Relaxed point defects in Tl2AlInP4 (I-4)

Each is one defect in a periodic cell, named by the atoms that it adds and removes. Nearby atoms may have rearranged, and its site needn't be the most stable one. Unless it was free, the lattice is the bulk crystal's, which may come from another functional.

One P vacancy (Al6In6P23Tl12, charge +3), relaxed in r2SCAN:
47
Lattice="2.9299 -8.7898 -5.8443 2.9299 8.7898 -5.8443 8.7898 -2.9299 5.8443" pbc="T T T"
Tl 5.837 -2.97 -8.815
P 7.283 -1.395 -7.281
P 4.447 1.373 -7.289
P 4.485 -4.521 -7.243
Al 5.528 -0.355 -6.208
Al 5.837 -5.876 -5.851
Tl 8.75 -2.962 -5.766
Tl 2.932 2.894 -5.776
P 4.506 -7.269 -4.477
P 13.073 -4.483 -4.467
P 10.383 -1.396 -4.483
P 4.566 4.458 -4.5
P 7.188 -4.519 -4.438
P 4.481 -1.391 -4.439
In 5.836 -8.778 -2.959
Tl 2.958 -5.881 -2.983
In 11.715 -2.973 -2.953
In 5.865 -2.932 -2.982
Tl 8.823 -5.861 -2.926
Tl 2.877 0.014 -2.943
Tl 9.109 -0.246 -2.613
In 5.617 3.238 -2.607
P 10.184 -10.125 -1.377
P 7.406 -7.489 -1.406
P 4.307 -4.271 -1.432
P 10.174 -4.265 -1.393
P 1.563 -1.59 -1.399
P 7.357 -1.605 -1.379
P 4.293 1.543 -1.379
P 10.235 1.638 -1.357
P 7.457 4.321 -1.362
Tl 6.195 -5.553 -0.282
Al 8.817 -8.782 0.002
Tl 11.692 -5.898 -0.026
Al 2.973 -2.903 -0.023
Al 8.812 -2.915 -0.003
Al 8.776 2.914 0.025
Tl 11.719 5.838 -0.019
Tl 5.871 0.019 0.05
P 10.131 -7.409 1.402
P 4.271 -1.53 1.391
P 10.109 -1.522 1.408
P 7.451 1.538 1.408
P 7.497 -4.243 1.465
In 8.84 -5.856 2.913
Tl 5.847 -2.846 2.927
In 8.78 0.009 2.952

One P vacancy (Al6In6P23Tl12, charge -3), loosely relaxed in r2SCAN:
47
Lattice="2.9299 -8.7898 -5.8443 2.9299 8.7898 -5.8443 8.7898 -2.9299 5.8443" pbc="T T T"
Tl 5.866 0.009 -11.668
Tl 5.935 -2.851 -8.684
P 4.453 1.424 -7.289
P 4.503 -4.519 -7.23
P 7.217 -1.147 -7.092
Tl 8.864 -2.963 -5.951
Al 5.909 -5.867 -5.851
Tl 2.956 -2.901 -5.817
Tl 2.98 3.021 -5.802
Al 5.768 0.303 -5.669
Tl 8.458 2.526 -5.64
P 7.22 -4.448 -4.466
P 10.293 -1.305 -4.486
P 4.554 -7.228 -4.446
P 13.04 -4.444 -4.423
P 4.54 -1.336 -4.428
P 4.645 4.446 -4.361
In 5.935 2.295 -3.39
Tl 8.482 0.403 -3.055
In 11.665 -2.828 -2.956
Tl 8.809 5.709 -2.959
In 5.902 -8.769 -2.886
Tl 8.817 -5.851 -2.931
Tl 2.977 -5.759 -2.917
In 5.908 -2.889 -2.884
In 11.698 2.919 -2.941
Tl 2.914 -0.032 -2.845
P 7.337 4.056 -1.558
P 10.177 -10.179 -1.43
P 7.466 -7.426 -1.416
P 4.36 -4.216 -1.388
P 10.206 -4.238 -1.396
P 1.518 -1.623 -1.364
P 7.484 -1.575 -1.38
P 4.358 1.56 -1.39
P 10.226 1.591 -1.356
Al 8.788 -8.822 -0.061
Al 2.945 -2.944 -0.004
Al 8.791 -2.947 0.036
Tl 5.891 -0.058 0.026
Al 8.827 2.94 -0.036
P 7.445 -4.407 1.311
P 10.125 -7.423 1.359
P 4.267 -1.566 1.43
P 10.169 -1.554 1.412
P 7.497 1.551 1.392
In 8.813 -0.009 2.918

One P vacancy (Al6In6P23Tl12, charge +1), loosely relaxed in r2SCAN:
47
Lattice="2.9299 -8.7898 -5.8443 2.9299 8.7898 -5.8443 8.7898 -2.9299 5.8443" pbc="T T T"
Tl 5.852 -2.983 -8.822
P 7.298 -1.407 -7.293
P 4.474 1.35 -7.273
P 4.495 -4.523 -7.242
Al 5.558 -0.383 -6.166
Al 5.885 -5.861 -5.862
Tl 8.805 -2.933 -5.754
Tl 8.669 2.665 -5.502
P 4.562 -7.243 -4.458
P 13.074 -4.445 -4.457
P 4.543 4.429 -4.533
P 7.216 -4.505 -4.431
P 4.52 -1.457 -4.396
P 10.352 -1.327 -4.436
Tl 8.674 0.356 -3.182
Tl 2.931 0.034 -2.954
In 5.906 -8.768 -2.931
Tl 8.764 -5.885 -2.859
Tl 3.001 -5.827 -2.933
In 11.685 -2.915 -2.941
In 5.913 -3.004 -2.838
In 5.765 3.163 -2.739
P 7.454 -1.461 -1.519
P 10.224 -10.134 -1.382
P 10.19 -4.269 -1.398
P 1.605 -1.578 -1.404
P 4.353 1.572 -1.405
P 10.181 1.645 -1.412
P 7.477 4.343 -1.372
P 7.383 -7.471 -1.324
P 4.38 -4.382 -1.276
Al 8.785 -2.889 -0.082
Al 8.812 -8.824 -0.015
Tl 11.681 -5.91 0.002
Al 2.986 -2.932 -0.023
Tl 0.052 -0.003 0.007
Tl 5.914 -0.022 0.016
Tl 11.645 -0.042 -0.043
Al 8.801 2.933 0.019
P 7.46 -4.302 1.345
P 10.122 -7.423 1.427
P 4.297 -1.542 1.393
P 10.104 -1.546 1.391
P 7.447 1.562 1.425
In 8.818 -5.794 2.922
Tl 5.949 -2.89 2.885
In 8.794 0.017 2.93

One P vacancy (Al6In6P23Tl12, charge -1), relaxed in r2SCAN:
47
Lattice="2.9299 -8.7898 -5.8443 2.9299 8.7898 -5.8443 8.7898 -2.9299 5.8443" pbc="T T T"
Tl 5.948 -2.998 -8.824
P 7.334 -1.362 -7.301
P 4.473 1.432 -7.329
P 4.525 -4.523 -7.247
Al 5.694 -0.166 -6.179
Tl 2.961 -2.902 -5.869
Al 11.681 -0.002 -5.884
Al 5.91 -5.854 -5.842
Tl 8.873 -2.861 -5.733
Tl 8.233 2.434 -5.737
P 4.554 -7.222 -4.458
P 4.616 -1.318 -4.463
P 7.249 -4.468 -4.447
P 13.086 -4.417 -4.378
P 4.681 4.325 -4.445
P 10.236 -1.141 -4.347
In 5.958 -8.753 -2.959
Tl 2.985 -5.721 -2.987
In 11.627 -2.808 -2.959
Tl 8.823 -5.907 -2.909
In 5.938 -2.912 -2.899
Tl 2.952 -0.001 -2.891
Tl 8.269 0.522 -2.921
In 6.023 2.862 -2.758
P 10.166 -10.149 -1.395
P 7.417 -7.42 -1.392
P 4.363 -4.22 -1.434
P 10.192 -4.246 -1.405
P 1.545 -1.613 -1.392
P 7.492 -1.592 -1.39
P 10.229 1.594 -1.357
P 4.376 1.549 -1.341
P 7.495 4.327 -1.314
Al 2.965 -2.965 -0.05
Al 8.733 -3.022 0.037
Tl 0.024 0.014 -0.008
Tl 11.683 -0.034 0.042
Al 8.901 2.952 0.035
Tl 5.924 -0.111 0.052
P 10.115 -7.375 1.339
P 7.338 -4.501 1.264
P 4.274 -1.605 1.41
P 10.108 -1.608 1.426
P 7.514 1.546 1.38
Tl 5.969 -3.007 2.843
In 8.753 -5.84 2.89
In 8.795 -0.009 2.942

One P vacancy (Al6In6P23Tl12, charge -2, atomic moments summing to 0.5 μB), loosely relaxed in r2SCAN:
47
Lattice="2.9299 -8.7898 -5.8443 2.9299 8.7898 -5.8443 8.7898 -2.9299 5.8443" pbc="T T T"
Tl 5.904 -2.859 -8.689
P 4.461 1.405 -7.255
P 4.49 -4.516 -7.229
P 7.209 -1.173 -7.085
Tl 8.829 -3.007 -5.964
Al 5.899 -5.867 -5.862
Tl 2.95 3.046 -5.855
Tl 2.945 -8.776 -5.821
Al 5.7 0.167 -5.634
Tl 8.636 2.664 -5.454
P 7.208 -4.466 -4.458
P 13.044 -4.465 -4.465
P 10.345 -1.397 -4.531
P 4.557 -7.232 -4.444
P 4.478 -1.424 -4.386
P 4.597 4.467 -4.402
In 5.911 2.354 -3.436
Tl 8.597 0.249 -3.159
In 5.892 -8.757 -2.86
Tl 8.793 -5.853 -2.912
Tl 2.99 -5.79 -2.894
In 5.889 -2.948 -2.854
In 11.708 -2.879 -2.944
Tl 2.906 -0.008 -2.857
Tl 8.816 5.758 -2.94
P 7.32 4.062 -1.608
P 10.197 -10.158 -1.425
P 7.434 -7.41 -1.359
P 10.204 -4.242 -1.4
P 1.537 -1.609 -1.361
P 7.445 -1.536 -1.413
P 4.362 1.585 -1.421
P 10.176 1.613 -1.438
P 4.375 -4.287 -1.31
Al 8.799 -8.821 -0.056
Al 8.778 2.937 -0.068
Tl 11.699 -5.872 0.021
Al 2.956 -2.933 0.007
Al 8.843 -2.866 -0.008
Tl 5.863 -0.02 0.028
P 7.533 -4.27 1.341
P 10.115 -7.438 1.398
P 4.267 -1.547 1.442
P 10.193 -1.505 1.392
P 7.474 1.563 1.395
In 8.792 -5.824 2.898
In 8.812 0.005 2.903

One P vacancy (Al6In6P23Tl12, charge -4, atomic moments summing to 0.5 μB), loosely relaxed in r2SCAN:
47
Lattice="2.9299 -8.7898 -5.8443 2.9299 8.7898 -5.8443 8.7898 -2.9299 5.8443" pbc="T T T"
Tl 5.962 -2.82 -8.686
In 8.816 0.028 -8.698
P 4.517 -4.514 -7.223
P 4.52 1.366 -7.226
P 7.208 -1.122 -7.051
Tl 8.895 -2.944 -5.958
Tl 2.962 3.042 -5.893
Al 5.9 -5.873 -5.834
Tl 2.984 -2.901 -5.78
Tl 14.63 -2.932 -5.818
Al 5.896 0.34 -5.553
Tl 8.432 2.589 -5.571
P 7.222 -4.454 -4.455
P 13.017 -4.497 -4.464
P 10.399 -1.363 -4.475
P 4.535 -7.235 -4.437
P 4.58 -1.32 -4.409
P 4.575 4.497 -4.417
In 5.911 2.43 -3.405
Tl 8.381 0.241 -3.267
Tl 8.799 5.721 -2.962
Tl 8.814 -5.853 -2.906
Tl 2.955 -5.787 -2.891
In 5.907 -2.909 -2.864
In 11.74 -2.865 -2.939
Tl 2.929 -0.018 -2.855
In 11.664 2.899 -2.927
P 7.312 4.046 -1.598
P 10.112 1.524 -1.465
P 10.187 -10.163 -1.446
P 7.449 -7.417 -1.373
P 4.334 -4.207 -1.38
P 10.23 -4.241 -1.383
P 1.503 -1.609 -1.382
P 7.478 -1.601 -1.353
P 4.357 1.58 -1.383
Al 8.801 2.915 -0.09
Al 8.804 -8.829 -0.049
Al 2.922 -2.917 -0.011
Al 8.811 -2.945 0.048
Tl 5.895 -0.049 0.021
P 7.464 -4.384 1.326
P 10.124 -7.422 1.376
P 4.252 -1.548 1.433
P 10.193 -1.538 1.398
P 7.497 1.554 1.397
In 8.84 -0.004 2.913

One Al vacancy (Al5In6P24Tl12, charge -3), relaxed in r2SCAN:
47
Lattice="2.9299 -8.7898 -5.8443 2.9299 8.7898 -5.8443 8.7898 -2.9299 5.8443" pbc="T T T"
Tl 5.865 -0.002 -11.637
Tl 5.993 -2.868 -8.72
In 8.742 -0.074 -8.719
Tl 5.734 2.875 -8.7
P 4.498 -4.498 -7.242
P 7.145 -1.227 -7.127
P 4.577 1.218 -7.133
Tl 8.747 -2.857 -5.954
Al 11.688 0.003 -5.854
Al 5.854 5.823 -5.86
Al 5.858 -5.863 -5.848
Tl 3.034 -2.863 -5.715
Tl 8.684 2.856 -5.724
P 4.681 -1.254 -4.551
P 7.027 1.227 -4.584
P 7.197 -4.458 -4.46
P 10.361 -1.379 -4.459
P 4.515 4.444 -4.475
P 4.526 -7.228 -4.417
P 13.044 -4.478 -4.407
In 5.792 -2.898 -2.958
Tl 3.013 -0.096 -2.981
Tl 8.714 0.104 -3.007
In 5.923 2.876 -2.996
Tl 8.776 -5.826 -2.899
In 11.753 -2.837 -2.885
In 11.71 2.919 -2.922
Tl 8.792 5.843 -2.927
P 10.179 -10.12 -1.392
P 7.375 -7.443 -1.397
P 4.312 -4.291 -1.402
P 10.209 -4.258 -1.384
P 1.535 -1.593 -1.384
P 7.418 -1.597 -1.423
P 4.317 1.605 -1.409
P 10.163 1.59 -1.387
P 7.403 4.25 -1.4
Tl 11.773 -0.08 -0.122
Al 8.804 -2.918 -0.019
Tl 5.871 0.002 -0.023
Al 8.807 2.945 -0.002
P 10.114 -7.397 1.367
P 7.464 -4.312 1.375
P 4.266 -1.553 1.379
P 10.148 -1.553 1.398
P 7.462 1.562 1.403
In 8.826 0.006 2.923

One Al vacancy (Al5In6P24Tl12, charge -2, atomic moments summing to 0.5 μB), relaxed in r2SCAN:
47
Lattice="2.9299 -8.7898 -5.8443 2.9299 8.7898 -5.8443 8.7898 -2.9299 5.8443" pbc="T T T"
Tl 5.871 0.005 -11.652
Tl 5.947 -2.876 -8.729
In 8.754 -0.044 -8.738
Tl 5.796 2.89 -8.715
P 4.485 -4.494 -7.243
P 7.14 -1.215 -7.174
P 4.563 1.225 -7.193
Al 5.865 -5.852 -5.868
Tl 8.739 -2.862 -5.897
Al 11.696 0 -5.856
Tl 2.981 2.852 -5.876
Al 5.855 5.828 -5.86
Tl 3.028 -2.87 -5.7
Tl 8.7 2.862 -5.718
P 4.673 -1.233 -4.58
P 7.036 1.235 -4.593
P 7.186 -4.452 -4.454
P 4.532 4.449 -4.454
P 4.538 -7.219 -4.442
P 13.047 -4.486 -4.437
P 10.358 -1.366 -4.448
In 5.788 -2.879 -2.963
Tl 3.019 -0.107 -2.971
Tl 8.704 0.105 -2.987
In 5.93 2.867 -2.98
Tl 8.779 -5.835 -2.9
In 11.733 -2.899 -2.904
In 11.713 2.919 -2.915
P 10.181 -10.122 -1.394
P 7.377 -7.436 -1.391
P 4.327 -4.282 -1.396
P 10.197 -4.274 -1.379
P 1.537 -1.593 -1.384
P 7.411 -1.596 -1.423
P 4.319 1.601 -1.414
P 10.175 1.574 -1.388
P 7.4 4.26 -1.401
Al 8.801 -2.92 -0.02
Tl 5.859 -0.002 -0.02
Al 8.797 2.931 0.001
P 10.113 -7.409 1.384
P 7.467 -4.312 1.379
P 4.266 -1.556 1.386
P 10.145 -1.567 1.409
P 7.452 1.554 1.399
Tl 5.867 -2.943 2.918
In 8.819 0.01 2.924

One Tl vacancy (Al6In6P24Tl11, charge -3), relaxed in r2SCAN:
47
Lattice="2.9299 -8.7898 -5.8443 2.9299 8.7898 -5.8443 8.7898 -2.9299 5.8443" pbc="T T T"
Tl 5.732 -2.861 -8.887
P 7.238 -1.334 -7.305
P 4.48 1.335 -7.302
P 4.506 -4.525 -7.246
Tl 8.791 -2.908 -5.885
Al 5.859 -0.002 -5.898
Al 5.833 -5.901 -5.797
Tl 2.936 -2.957 -5.829
Tl 2.942 2.89 -5.826
P 4.405 -7.4 -4.69
P 13.16 -4.353 -4.658
P 7.212 -4.468 -4.461
P 4.526 -1.358 -4.453
P 10.4 -1.365 -4.479
P 7.195 1.379 -4.464
P 4.525 4.477 -4.453
In 5.794 -8.721 -3.054
Tl 3.041 -5.954 -3.086
In 11.778 -3.01 -3.035
Tl 8.795 -5.869 -2.914
In 5.849 -2.937 -2.929
Tl 8.813 -0.004 -2.924
In 5.853 2.928 -2.919
Tl 2.842 -0.125 -2.793
P 7.366 -7.456 -1.421
P 4.306 -4.303 -1.422
P 10.19 -4.251 -1.4
P 7.402 -1.6 -1.385
P 4.309 1.585 -1.39
P 10.172 1.592 -1.375
P 7.423 4.261 -1.405
P 10.31 -10.224 -1.183
P 1.414 -1.494 -1.183
Al 8.821 -8.793 -0.089
Al 2.895 -2.931 -0.079
Tl 5.892 -5.825 0.008
Al 8.795 -2.941 0.025
Tl 5.827 -0.018 0.05
Al 8.805 2.953 0.057
P 10.097 -7.408 1.405
P 4.246 -1.604 1.409
P 10.121 -1.564 1.446
P 7.462 1.517 1.409
P 7.468 -4.304 1.456
In 8.882 -5.814 3.023
Tl 5.949 -2.796 3.045
In 8.719 -0.061 3.033

One Tl vacancy (Al6In6P24Tl11, charge -2, atomic moments summing to 0.5 μB), loosely relaxed in r2SCAN:
47
Lattice="2.9299 -8.7898 -5.8443 2.9299 8.7898 -5.8443 8.7898 -2.9299 5.8443" pbc="T T T"
Tl 5.742 -2.837 -8.894
P 4.523 -4.504 -7.251
P 7.237 -1.336 -7.302
P 4.477 1.331 -7.306
Tl 8.786 -2.916 -5.878
Al 5.854 -0.001 -5.897
Al 5.841 -5.895 -5.795
Tl 2.941 -2.953 -5.832
Tl 2.95 2.895 -5.845
P 4.386 -7.383 -4.71
P 13.159 -4.327 -4.684
P 7.211 -4.466 -4.455
P 4.527 -1.364 -4.457
P 7.191 1.379 -4.466
P 4.514 4.478 -4.452
P 10.375 -1.383 -4.448
Tl 3.042 -5.957 -3.063
In 5.773 -8.716 -3.041
In 11.778 -3.021 -3.026
Tl 8.8 -5.858 -2.91
In 5.846 -2.935 -2.927
Tl 8.795 0.005 -2.913
In 5.846 2.925 -2.923
Tl 2.859 -0.118 -2.808
P 7.393 -7.477 -1.433
P 4.312 -4.306 -1.416
P 10.193 -4.256 -1.396
P 7.399 -1.599 -1.386
P 4.31 1.587 -1.392
P 10.171 1.589 -1.375
P 7.408 4.241 -1.391
P 10.247 -10.174 -1.257
P 1.439 -1.5 -1.202
Al 8.793 -8.785 0.007
Tl 5.889 -5.844 0.013
Al 2.906 -2.941 -0.045
Al 8.796 -2.937 0.018
Tl 5.833 -0.013 0.034
Al 8.813 2.942 0.071
P 10.121 -7.394 1.428
P 7.477 -4.322 1.438
P 4.248 -1.578 1.418
P 10.144 -1.569 1.427
P 7.452 1.509 1.42
In 8.873 -5.819 3.031
Tl 5.922 -2.87 3.02
In 8.787 -0.048 3.003

One In vacancy (Al6In5P24Tl12, charge -3), relaxed in r2SCAN:
47
Lattice="2.9299 -8.7898 -5.8443 2.9299 8.7898 -5.8443 8.7898 -2.9299 5.8443" pbc="T T T"
Tl 5.979 -2.998 -8.877
In 8.795 -0.046 -8.761
Tl 5.87 2.922 -8.743
P 4.506 -4.52 -7.256
P 7.254 -1.38 -7.228
P 4.475 1.33 -7.212
Al 5.904 -5.919 -5.888
Tl 8.897 -3.043 -5.942
Al 11.719 -0.022 -5.858
Tl 2.981 -2.922 -5.83
Al 5.94 0.026 -5.821
Tl 3.018 3.051 -5.772
Al 5.779 5.832 -5.814
Tl 8.681 2.835 -5.738
P 7.183 -4.468 -4.457
P 10.366 -1.384 -4.46
P 4.528 -7.256 -4.449
P 13.038 -4.498 -4.441
P 4.534 -1.341 -4.432
P 6.994 1.515 -4.311
P 4.709 4.343 -4.335
Tl 8.681 0.074 -3.024
Tl 8.785 -5.861 -2.935
In 5.863 -2.92 -2.906
In 11.73 -2.908 -2.928
In 11.694 2.934 -2.923
Tl 3.012 0.139 -2.823
Tl 8.695 5.726 -2.835
P 7.231 4.041 -1.558
P 4.481 1.791 -1.509
P 10.168 -10.145 -1.416
P 7.398 -7.452 -1.388
P 4.309 -4.254 -1.372
P 10.182 -4.259 -1.386
P 1.553 -1.575 -1.424
P 7.396 -1.558 -1.38
P 10.149 1.577 -1.407
Al 8.741 2.982 -0.073
Al 8.777 -2.911 0.001
Tl 5.753 0.083 -0.045
Tl 11.706 5.836 0.008
P 10.128 -7.41 1.39
P 7.433 -4.316 1.375
P 4.276 -1.583 1.392
P 10.153 -1.532 1.375
P 7.464 1.551 1.378
In 8.796 -0.003 2.905

One In vacancy (Al6In5P24Tl12, charge -2, atomic moments summing to 0.5 μB), relaxed in r2SCAN:
47
Lattice="2.9299 -8.7898 -5.8443 2.9299 8.7898 -5.8443 8.7898 -2.9299 5.8443" pbc="T T T"
Tl 5.947 -2.997 -8.774
In 8.794 -0.048 -8.767
P 4.49 -4.541 -7.231
P 7.279 -1.374 -7.204
P 4.472 1.321 -7.246
Al 5.912 -5.926 -5.873
Tl 8.907 -3.05 -5.916
Al 11.715 -0.02 -5.852
Al 5.86 5.846 -5.852
Tl 2.968 -2.912 -5.823
Al 5.909 0.028 -5.834
Tl 8.715 2.851 -5.769
Tl 2.963 2.956 -5.819
Tl 2.926 8.77 -5.83
P 7.19 -4.47 -4.458
P 4.529 -7.259 -4.444
P 13.06 -4.509 -4.441
P 10.346 -1.369 -4.448
P 4.528 -1.336 -4.437
P 6.996 1.547 -4.36
P 4.611 4.396 -4.45
Tl 8.673 0.099 -2.981
Tl 2.94 -5.859 -2.913
Tl 8.78 -5.863 -2.932
In 5.879 -2.906 -2.929
In 11.711 -2.921 -2.935
Tl 3.027 0.131 -2.81
Tl 8.703 5.725 -2.831
P 4.484 1.794 -1.508
P 7.244 4.042 -1.546
P 10.165 -10.155 -1.402
P 7.4 -7.462 -1.395
P 4.342 -4.26 -1.403
P 10.176 -4.264 -1.389
P 1.555 -1.585 -1.406
P 7.39 -1.548 -1.378
P 10.155 1.595 -1.398
Al 8.776 -2.916 -0.003
Tl 5.77 0.093 -0.037
Al 8.744 2.974 -0.047
P 10.127 -7.407 1.387
P 7.434 -4.314 1.38
P 4.295 -1.576 1.395
P 10.141 -1.554 1.396
P 7.469 1.548 1.391
In 8.777 -5.851 2.918
In 8.784 -0.013 2.916

One interstitial P atom (Al6In6P25Tl12, charge +1), loosely relaxed in r2SCAN:
49
Lattice="2.9299 -8.7898 -5.8443 2.9299 8.7898 -5.8443 8.7898 -2.9299 5.8443" pbc="T T T"
Tl 5.928 -3.105 -8.892
P 4.505 -4.555 -7.257
P 7.335 -1.466 -7.335
P 4.774 1.416 -7.264
Al 5.927 -5.864 -5.873
Tl 2.985 -2.921 -5.87
Al 6.004 -0.115 -5.935
Tl 8.838 2.815 -5.854
Tl 8.853 -2.904 -5.814
Al 11.735 -0.015 -5.802
P 4.312 2.288 -5.295
P 4.801 4.341 -4.593
P 4.639 -7.286 -4.489
P 7.246 -4.461 -4.475
P 4.572 -1.378 -4.512
P 7.206 1.355 -4.494
P 13.128 -4.435 -4.368
P 10.424 -1.363 -4.378
Tl 3.146 -5.771 -3.052
In 5.929 -2.896 -2.978
Tl 8.743 -0.02 -2.981
Tl 3.011 0.088 -3.032
In 5.945 -8.835 -2.937
Tl 8.811 -5.819 -2.919
In 11.785 -2.853 -2.82
In 6.058 2.941 -2.814
P 10.013 1.775 -1.493
P 7.476 -7.491 -1.415
P 4.48 -4.283 -1.443
P 10.207 -4.244 -1.371
P 1.658 -1.58 -1.428
P 7.416 -1.582 -1.392
P 4.378 1.617 -1.436
P 10.154 -10.197 -1.289
P 7.485 4.362 -1.336
Al 3.095 -2.927 -0.12
Al 8.668 -3.05 -0.019
Tl 0.093 -0.046 0.003
Tl 5.88 0.024 -0.001
Tl 10.716 -0.016 0.059
Al 8.775 3.038 0.087
P 10.201 -7.414 1.381
P 7.436 -4.447 1.404
P 4.348 -1.572 1.374
P 7.469 1.566 1.419
P 9.748 -1.748 1.612
In 8.916 -5.871 2.935
Tl 5.949 -2.938 2.888
In 8.644 0.025 3.077

One interstitial P atom (Al6In6P25Tl12, charge +3), relaxed in r2SCAN:
49
Lattice="2.9299 -8.7898 -5.8443 2.9299 8.7898 -5.8443 8.7898 -2.9299 5.8443" pbc="T T T"
Tl 5.872 -0.009 -11.662
Tl 5.853 -2.964 -8.799
Tl 5.839 2.928 -8.758
P 4.424 -4.503 -7.289
P 7.181 -1.292 -7.327
P 4.462 1.346 -7.245
Al 5.729 -5.859 -5.888
Tl 8.783 -2.61 -5.856
Al 5.853 0.018 -5.88
P 8.776 -5.861 -5.804
Tl 2.952 -2.951 -5.801
Al 11.716 0.021 -5.808
Tl 8.775 2.945 -5.831
P 7.31 -4.552 -4.589
P 4.487 -7.228 -4.454
P 4.586 -1.4 -4.457
P 7.228 1.353 -4.486
P 4.481 4.487 -4.515
P 13.072 -4.468 -4.44
P 10.414 -1.33 -4.376
In 5.857 2.933 -3.121
In 5.842 -8.747 -2.965
Tl 2.907 -0.066 -2.989
In 5.873 -2.93 -2.896
In 11.741 -2.938 -2.93
Tl 8.81 0.077 -2.895
Tl 8.782 -5.839 -2.625
P 4.336 -4.289 -1.415
P 1.562 -1.56 -1.386
P 7.502 -1.643 -1.445
P 10.219 1.618 -1.404
P 10.13 -10.153 -1.336
P 7.342 -7.492 -1.341
P 10.257 -4.225 -1.319
P 4.434 1.667 -1.291
P 7.269 4.186 -1.282
Al 2.928 -2.957 -0.048
Al 8.816 -2.942 0.045
Tl 5.861 -0.305 -0.002
Tl 11.72 -0.008 -0.045
Al 8.888 2.928 -0.006
P 7.308 1.625 1.288
P 10.146 -7.395 1.404
P 7.454 -4.342 1.398
P 4.197 -1.617 1.445
P 10.127 -1.489 1.409
In 8.836 -5.843 2.914
Tl 5.913 -2.906 2.891
In 8.733 -0.056 2.968

One interstitial P atom (Al6In6P25Tl12, charge -1), relaxed in r2SCAN:
49
Lattice="2.9299 -8.7898 -5.8443 2.9299 8.7898 -5.8443 8.7898 -2.9299 5.8443" pbc="T T T"
Tl 5.634 -2.687 -8.736
In 8.655 0.013 -8.68
Tl 5.822 2.898 -8.66
P 4.394 -4.487 -7.252
P 4.315 1.268 -7.325
P 7.145 -1.32 -7.148
Tl 8.949 -3.29 -6.312
Al 5.658 -0.04 -5.884
Al 5.705 -5.822 -5.752
Al 11.688 -0.029 -5.833
Tl 3.093 2.936 -5.753
Al 5.861 5.833 -5.771
P 6.289 1.953 -4.904
P 12.849 -4.459 -4.606
P 10.216 -1.427 -4.647
P 7.088 -4.397 -4.506
P 4.409 -7.264 -4.413
P 4.411 -1.417 -4.428
P 4.337 4.711 -4.341
P 8.168 1.971 -3.873
Tl 8.71 -5.754 -3.064
In 11.559 -2.865 -3.108
Tl 8.766 5.795 -2.975
In 5.763 -2.961 -2.916
Tl 2.839 -0.016 -2.917
Tl 9.024 -0.196 -2.786
In 5.318 3.004 -2.806
P 7.775 3.431 -2.239
P 7.486 -7.471 -1.498
P 10.154 -4.237 -1.479
P 10.12 -10.176 -1.409
P 7.35 -1.583 -1.404
P 10.397 1.482 -1.35
P 4.339 -4.318 -1.281
P 1.551 -1.625 -1.347
P 4.105 1.53 -1.222
Al 8.841 2.748 -0.177
Tl 6.337 -5.647 -0.103
Al 8.897 -2.809 -0.071
Tl 11.627 -5.857 -0.011
Tl 11.678 5.819 0.003
Tl 5.826 -0.012 0.06
P 7.426 1.59 1.339
P 10.124 -7.45 1.392
P 7.72 -4.119 1.431
P 10.162 -1.448 1.395
P 4.209 -1.529 1.476
In 8.845 -5.881 2.91
In 8.717 0.021 2.912

One interstitial P atom (Al6In6P25Tl12, charge -3), loosely relaxed in r2SCAN:
49
Lattice="2.9299 -8.7898 -5.8443 2.9299 8.7898 -5.8443 8.7898 -2.9299 5.8443" pbc="T T T"
Tl 5.786 2.869 -8.754
In 8.75 -0.134 -8.726
Tl 6.084 -3.197 -8.318
P 4.423 1.219 -7.252
P 4.478 -4.759 -7.078
P 7.309 -1.393 -7.054
Al 11.616 0.001 -5.894
Al 5.78 -0.098 -5.807
Tl 8.63 2.866 -5.787
Al 5.73 5.799 -5.799
Al 5.945 -5.964 -5.747
Tl 8.804 -3.061 -5.656
P 12.72 -3.797 -5.023
P 4.536 -7.28 -4.374
P 4.496 -1.505 -4.414
P 10.402 -1.425 -4.417
P 7.093 1.25 -4.399
P 4.5 4.279 -4.446
P 7.25 -4.634 -4.336
P 11.719 -6.313 -3.979
Tl 8.982 -6.401 -3.09
Tl 8.717 -0.149 -2.952
In 11.654 2.889 -2.976
In 5.883 -3.058 -2.908
Tl 2.958 -0.093 -2.852
In 5.706 2.72 -2.919
In 11.584 -3.073 -2.843
P 10.097 -9.896 -1.663
P 7.189 4.275 -1.581
P 10.09 1.528 -1.516
P 10.074 -4.438 -1.371
P 4.213 -4.29 -1.378
P 7.392 -1.727 -1.406
P 1.433 -1.625 -1.381
P 7.219 -7.479 -1.319
P 4.323 1.423 -1.272
Tl 11.773 -11.362 -0.255
Al 8.747 3.106 -0.341
Tl 11.714 -5.938 -0.057
Al 8.764 -3.044 -0.048
Tl 11.629 -0.084 -0.019
Tl 6.278 0.171 0.356
P 10.845 3.15 1.171
P 4.154 -1.536 1.286
P 10.081 -7.463 1.373
P 7.353 -4.341 1.382
P 10.095 -1.684 1.381
In 8.866 0.098 2.68
Tl 5.726 -2.871 2.819
